Relaxed crystal structures

ScAlO3 (Pnma), relaxed in r2SCAN:
{"group": "Pbnm", "cell": {"a": 4.928, "b": 5.223, "c": 7.211}, "sites": [["Sc", "4c", 0.9783, 0.0695, 0.25], ["Al", "4b", 0.5, 0, 0], ["O", "4c", 0.1208, 0.4555, 0.25], ["O", "8d", 0.6915, 0.3053, 0.0617]]}

YAlO3 (Pnma), relaxed in r2SCANh:
{"group": "Pbnm", "cell": {"a": 5.167, "b": 5.316, "c": 7.36}, "sites": [["Y", "4c", 0.9879, 0.053, 0.25], ["Al", "4b", 0.5, 0, 0], ["O", "4c", 0.084, 0.4781, 0.25], ["O", "8d", 0.7061, 0.2935, 0.0443]]}

YAlO3 (P63cm), relaxed in r2SCAN:
{"group": "P6_3cm", "cell": {"a": 5.934, "c": 11.477}, "sites": [["Y", "2a", 0, 0, 0.272], ["Y", "4b", "1/3", "2/3", 0.2303], ["Al", "6c", 0.3346, 0, -0.0031], ["O", "6c", 0.3071, 0, 0.154], ["O", "6c", 0.6412, 0, 0.3401], ["O", "2a", 0, 0, 0.4781], ["O", "4b", "1/3", "2/3", 0.0111]]}

YBO3 (C2/c), relaxed in r2SCAN:
{"group": "C2/c", "cell": {"a": 11.324, "b": 6.55, "c": 9.562, "beta": 112.82}, "sites": [["Y", "4c", 0.25, 0.25, 0], ["Y", "8f", 0.0856, 0.2562, 0.4993], ["B", "8f", 0.1197, 0.0375, 0.2468], ["B", "4e", 0, 0.6766, 0.25], ["O", "8f", 0.1256, 0.0916, 0.1029], ["O", "8f", 0.2223, 0.0926, 0.3879], ["O", "8f", 0.0482, 0.5667, 0.3915], ["O", "8f", 0.3922, 0.309, 0.2519], ["O", "4e", 0, 0.1339, 0.25]]}
